Relaxed surfaces of Mg2CdZnS4 (I-42m)

Miller indices refer to the conventional cell with roughly a = 5.7 Å, c = 11.3 Å. A slab's termination, or an adsorbate's site, needn't be the most stable one. Unless it was free, the lattice is the bulk crystal's, which may come from another functional.

A (102) slab (5 Cd, 10 Mg, 20 S and 5 Zn atoms), relaxed in r2SCAN:
40
Lattice="5.6694 0 0 0 15.9247 0 0 0 22.4652" pbc="T T F"
S 1.479 2.08 7.098
S 1.305 6.057 7.086
S 1.358 9.868 7.23
S 1.533 13.835 7.165
Mg 0.219 4.015 7.6
Mg 0.228 11.91 7.614
Cd 0.307 15.915 7.611
Zn 0.303 7.957 7.727
Zn 2.726 13.899 9.149
Mg 2.744 1.972 9.166
Cd 2.71 5.96 9.181
S 4.252 7.988 9.237
Mg 2.758 9.923 9.203
S 4.089 11.976 9.189
S 4.074 15.835 9.247
S 4.223 3.913 9.32
S 1.263 1.992 11.15
Zn 5.593 3.926 11.233
Cd 5.607 11.888 11.233
S 1.445 13.95 11.154
Mg 5.573 15.869 11.183
S 1.263 5.86 11.315
Mg 5.573 7.907 11.282
S 1.445 9.826 11.311
S 4.223 3.938 13.145
S 4.074 7.942 13.219
S 4.252 15.788 13.228
Cd 2.71 1.891 13.284
Mg 2.744 5.88 13.3
Zn 2.726 9.878 13.316
S 4.089 11.8 13.276
Mg 2.758 13.853 13.262
Zn 0.303 15.819 14.738
Mg 0.219 3.836 14.865
Cd 0.307 7.862 14.854
Mg 0.228 11.867 14.851
S 1.358 13.908 15.235
S 1.533 9.941 15.3
S 1.305 1.795 15.379
S 1.479 5.771 15.367

A (102) slab with CO added as an adsorbate (1 C, 10 Cd, 20 Mg, 1 O, 40 S and 10 Zn atoms), relaxed in r2SCAN with the first 48 atoms held:
82
Lattice="11.3387 0 0 0 15.9247 0 0 0 22.4652" pbc="T T F"
S 1.479 2.08 5.848
S 7.148 2.08 5.848
S 1.305 6.057 5.836
S 6.974 6.057 5.836
S 1.533 13.835 5.915
S 7.202 13.835 5.915
S 1.358 9.868 5.98
S 7.027 9.868 5.98
Mg 0.219 4.015 6.35
Mg 5.889 4.015 6.35
Mg 0.228 11.91 6.364
Mg 5.897 11.91 6.364
Cd 0.307 15.915 6.361
Cd 5.977 15.915 6.361
Zn 0.303 7.957 6.477
Zn 5.972 7.957 6.477
Mg 2.744 1.972 7.916
Mg 8.414 1.972 7.916
Cd 2.71 5.96 7.931
Cd 8.38 5.96 7.931
S 4.089 11.976 7.939
S 9.759 11.976 7.939
Zn 2.726 13.899 7.899
Zn 8.395 13.899 7.899
S 4.252 7.988 7.987
S 9.921 7.988 7.987
Mg 2.758 9.923 7.953
Mg 8.427 9.923 7.953
S 4.074 15.835 7.997
S 9.743 15.835 7.997
S 4.223 3.913 8.07
S 9.893 3.913 8.07
S 1.263 1.992 9.9
S 6.932 1.992 9.9
S 1.445 13.95 9.904
S 7.115 13.95 9.904
Mg 5.573 15.869 9.933
Mg 11.243 15.869 9.933
Zn 5.593 3.926 9.983
Zn 11.262 3.926 9.983
Mg 5.573 7.907 10.032
Mg 11.243 7.907 10.032
Cd 5.607 11.888 9.983
Cd 11.277 11.888 9.983
S 1.263 5.86 10.065
S 6.932 5.86 10.065
S 1.445 9.826 10.061
S 7.115 9.826 10.061
S 4.232 3.942 11.888
S 9.894 3.94 11.897
Cd 2.728 1.898 12.018
Cd 8.357 1.91 12.048
Mg 2.757 5.878 12.035
S 4.077 7.945 11.97
S 9.74 7.927 11.972
S 4.088 11.8 12.027
S 9.759 11.8 12.026
Mg 2.758 13.854 12.011
Mg 8.434 13.861 12.01
S 4.256 15.784 11.981
S 9.92 15.805 11.982
Mg 8.392 5.863 12.063
Zn 2.728 9.877 12.065
Zn 8.4 9.872 12.065
Zn 0.309 15.825 13.479
Zn 5.979 15.822 13.491
Mg 0.231 3.835 13.598
Cd 0.31 7.859 13.596
Cd 5.982 7.862 13.608
Mg 0.231 11.865 13.597
Mg 5.905 11.865 13.592
Mg 5.756 3.841 13.76
S 7.208 9.942 14.05
S 1.356 13.91 13.985
S 7.031 13.907 13.983
S 1.327 1.8 14.124
S 6.959 1.804 14.136
S 1.496 5.768 14.113
S 7.126 5.763 14.127
S 1.534 9.937 14.051
C 4.303 3.812 15.616
O 3.735 3.762 16.581

A (102) slab (10 Cd, 20 Mg, 40 S and 10 Zn atoms), relaxed in HSE06+D4 with the first 48 atoms held:
80
Lattice="11.3387 0 0 0 15.9247 0 0 0 22.4652" pbc="T T F"
S 1.479 2.08 5.848
S 7.148 2.08 5.848
S 1.305 6.057 5.836
S 6.974 6.057 5.836
S 1.533 13.835 5.915
S 7.202 13.835 5.915
S 1.358 9.868 5.98
S 7.027 9.868 5.98
Mg 0.219 4.015 6.35
Mg 5.889 4.015 6.35
Mg 0.228 11.91 6.364
Mg 5.897 11.91 6.364
Cd 0.307 15.915 6.361
Cd 5.977 15.915 6.361
Zn 0.303 7.957 6.477
Zn 5.972 7.957 6.477
Mg 2.744 1.972 7.916
Mg 8.414 1.972 7.916
Cd 2.71 5.96 7.931
Cd 8.38 5.96 7.931
S 4.089 11.976 7.939
S 9.759 11.976 7.939
Zn 2.726 13.899 7.899
Zn 8.395 13.899 7.899
S 4.252 7.988 7.987
S 9.921 7.988 7.987
Mg 2.758 9.923 7.953
Mg 8.427 9.923 7.953
S 4.074 15.835 7.997
S 9.743 15.835 7.997
S 4.223 3.913 8.07
S 9.893 3.913 8.07
S 1.263 1.992 9.9
S 6.932 1.992 9.9
S 1.445 13.95 9.904
S 7.115 13.95 9.904
Mg 5.573 15.869 9.933
Mg 11.243 15.869 9.933
Zn 5.593 3.926 9.983
Zn 11.262 3.926 9.983
Mg 5.573 7.907 10.032
Mg 11.243 7.907 10.032
Cd 5.607 11.888 9.983
Cd 11.277 11.888 9.983
S 1.263 5.86 10.065
S 6.932 5.86 10.065
S 1.445 9.826 10.061
S 7.115 9.826 10.061
S 4.215 3.941 11.883
S 9.884 3.941 11.883
S 4.073 7.933 11.941
S 9.742 7.933 11.941
S 4.237 15.786 11.944
S 9.907 15.786 11.944
Cd 2.723 1.894 12
Cd 8.392 1.894 12
Mg 2.752 5.88 12.019
Mg 8.421 5.88 12.019
Zn 2.738 9.878 12.046
Zn 8.407 9.878 12.046
S 4.093 11.806 12.005
S 9.763 11.806 12.005
Mg 2.765 13.849 11.98
Mg 8.435 13.849 11.98
Zn 0.293 15.816 13.452
Zn 5.963 15.816 13.452
Mg 0.229 3.843 13.57
Mg 5.899 3.843 13.57
Cd 0.298 7.859 13.565
Cd 5.967 7.859 13.565
Mg 0.236 11.861 13.562
Mg 5.905 11.861 13.562
S 1.361 13.898 13.933
S 7.03 13.898 13.933
S 1.519 9.932 14.016
S 7.189 9.932 14.016
S 1.304 1.803 14.071
S 6.974 1.803 14.071
S 1.478 5.778 14.065
S 7.147 5.778 14.065

A (102) slab with CO added as an adsorbate (1 C, 10 Cd, 20 Mg, 1 O, 40 S and 10 Zn atoms), relaxed in HSE06+D4 with the first 48 atoms held:
82
Lattice="11.3387 0 0 0 15.9247 0 0 0 22.4652" pbc="T T F"
S 1.479 2.08 5.848
S 7.148 2.08 5.848
S 1.305 6.057 5.836
S 6.974 6.057 5.836
S 1.533 13.835 5.915
S 7.202 13.835 5.915
S 1.358 9.868 5.98
S 7.027 9.868 5.98
Mg 0.219 4.015 6.35
Mg 5.889 4.015 6.35
Mg 0.228 11.91 6.364
Mg 5.897 11.91 6.364
Cd 0.307 15.915 6.361
Cd 5.977 15.915 6.361
Zn 0.303 7.957 6.477
Zn 5.972 7.957 6.477
Mg 2.744 1.972 7.916
Mg 8.414 1.972 7.916
Cd 2.71 5.96 7.931
Cd 8.38 5.96 7.931
S 4.089 11.976 7.939
S 9.759 11.976 7.939
Zn 2.726 13.899 7.899
Zn 8.395 13.899 7.899
S 4.252 7.988 7.987
S 9.921 7.988 7.987
Mg 2.758 9.923 7.953
Mg 8.427 9.923 7.953
S 4.074 15.835 7.997
S 9.743 15.835 7.997
S 4.223 3.913 8.07
S 9.893 3.913 8.07
S 1.263 1.992 9.9
S 6.932 1.992 9.9
S 1.445 13.95 9.904
S 7.115 13.95 9.904
Mg 5.573 15.869 9.933
Mg 11.243 15.869 9.933
Zn 5.593 3.926 9.983
Zn 11.262 3.926 9.983
Mg 5.573 7.907 10.032
Mg 11.243 7.907 10.032
Cd 5.607 11.888 9.983
Cd 11.277 11.888 9.983
S 1.263 5.86 10.065
S 6.932 5.86 10.065
S 1.445 9.826 10.061
S 7.115 9.826 10.061
S 4.216 3.94 11.884
S 9.891 3.944 11.872
S 4.069 7.918 11.943
S 9.745 7.937 11.945
S 4.237 15.804 11.949
S 9.91 15.784 11.947
Cd 2.697 1.912 12.016
Cd 8.407 1.901 11.984
Mg 2.73 5.863 12.034
Mg 8.433 5.878 12.004
Zn 2.744 9.872 12.044
Zn 8.408 9.878 12.046
S 4.093 11.807 12.005
S 9.762 11.806 12.006
Mg 2.772 13.858 11.979
Mg 8.436 13.85 11.979
Zn 5.97 15.823 13.445
Zn 0.298 15.817 13.458
Mg 5.91 3.842 13.552
Cd 0.308 7.857 13.566
Cd 5.975 7.855 13.552
Mg 0.244 11.86 13.552
Mg 5.907 11.863 13.559
Mg 0.1 3.846 13.708
S 1.365 13.898 13.933
S 7.031 13.903 13.935
S 1.526 9.933 14.014
S 7.187 9.931 14.017
S 1.285 1.81 14.081
S 6.995 1.809 14.069
S 1.456 5.766 14.075
S 7.166 5.773 14.061
C 9.923 3.804 15.531
O 9.303 3.746 16.456

A (102) slab with H added as an adsorbate (4 Cd, 1 H, 8 Mg, 16 S and 4 Zn atoms, net moment 0.3 μB), relaxed in RPBE with the first 16 atoms held:
33
Lattice="5.7772 0 0 0 16.2394 0 0 0 20.5997" pbc="T T F"
S 1.271 6.17 5.827
S 1.453 2.119 5.875
S 1.349 10.071 5.932
S 1.517 14.126 5.906
Mg 0.213 4.093 6.445
Mg 0.245 12.15 6.436
Cd 0.264 16.23 6.411
Zn 0.282 8.129 6.496
Mg 2.767 2.006 7.944
Cd 2.778 6.085 7.884
Mg 2.821 10.118 7.892
Zn 2.778 14.174 7.886
S 4.165 12.209 8.004
S 4.341 8.153 8.075
S 4.139 16.158 8.116
S 4.279 3.982 8.165
S 1.273 2.018 9.994
S 1.436 10.059 10.047
S 1.429 14.208 9.959
S 1.251 5.963 10.117
Mg 5.766 8.086 10.101
Mg 5.669 16.16 10.15
Zn 5.655 3.953 10.198
Cd 5.608 12.144 10.217
Mg 3.108 5.783 11.623
Cd 3.14 1.889 11.732
Mg 3.124 14.144 11.706
S 4.034 8.085 12
Zn 2.737 10.429 11.984
S 4.48 3.979 12.252
S 4.422 16.07 12.267
S 4.228 12.106 12.383
H 4.851 7.962 13.076

A (102) slab with H added as an adsorbate (4 Cd, 1 H, 8 Mg, 16 S and 4 Zn atoms, net moment 0.3 μB), relaxed in RPBE with the first 16 atoms held:
33
Lattice="5.7772 0 0 0 16.2394 0 0 0 20.5997" pbc="T T F"
S 1.271 6.17 5.827
S 1.453 2.119 5.875
S 1.349 10.071 5.932
S 1.517 14.126 5.906
Mg 0.213 4.093 6.445
Mg 0.245 12.15 6.436
Cd 0.264 16.23 6.411
Zn 0.282 8.129 6.496
Mg 2.767 2.006 7.944
Cd 2.778 6.085 7.884
Mg 2.821 10.118 7.892
Zn 2.778 14.174 7.886
S 4.165 12.209 8.004
S 4.341 8.153 8.075
S 4.139 16.158 8.116
S 4.279 3.982 8.165
S 1.292 2.03 10.013
S 1.479 10.041 10.027
S 1.437 14.249 9.961
Mg 5.594 0.015 10.144
Zn 5.731 3.941 10.115
S 1.262 5.984 10.096
Mg 5.725 8.097 10.189
Cd 5.718 12.15 10.198
Mg 3.138 6.139 11.597
Zn 3.202 10.068 11.591
H 3.436 3.26 11.659
Mg 3.204 14.054 11.678
S 4.392 4.105 12.123
S 4.288 8.134 12.178
S 4.241 11.975 12.276
S 4.436 16.041 12.313
Cd 1.932 0.716 12.458

A (102) slab (4 Cd, 8 Mg, 16 S and 4 Zn atoms), relaxed in RPBE with the first 16 atoms held:
32
Lattice="5.7772 0 0 0 16.2394 0 0 0 20.5997" pbc="T T F"
S 1.271 6.17 5.827
S 1.453 2.119 5.875
S 1.349 10.071 5.932
S 1.517 14.126 5.906
Mg 0.213 4.093 6.445
Mg 0.245 12.15 6.436
Cd 0.264 16.23 6.411
Zn 0.282 8.129 6.496
Mg 2.767 2.006 7.944
Cd 2.778 6.085 7.884
Mg 2.821 10.118 7.892
Zn 2.778 14.174 7.886
S 4.165 12.209 8.004
S 4.341 8.153 8.075
S 4.139 16.158 8.116
S 4.279 3.982 8.165
S 1.39 14.21 9.933
S 1.247 2.031 9.98
S 1.452 10.036 10.025
S 1.276 5.981 10.095
Zn 5.667 4.017 10.209
Mg 5.708 8.072 10.207
Cd 5.667 12.105 10.211
Mg 5.654 16.184 10.155
Zn 3.168 10.06 11.608
Cd 3.155 1.965 11.677
Mg 3.134 6.036 11.662
Mg 3.101 14.094 11.652
S 4.411 4.063 12.192
S 4.235 8.116 12.167
S 4.335 16.072 12.22
S 4.163 12.019 12.27
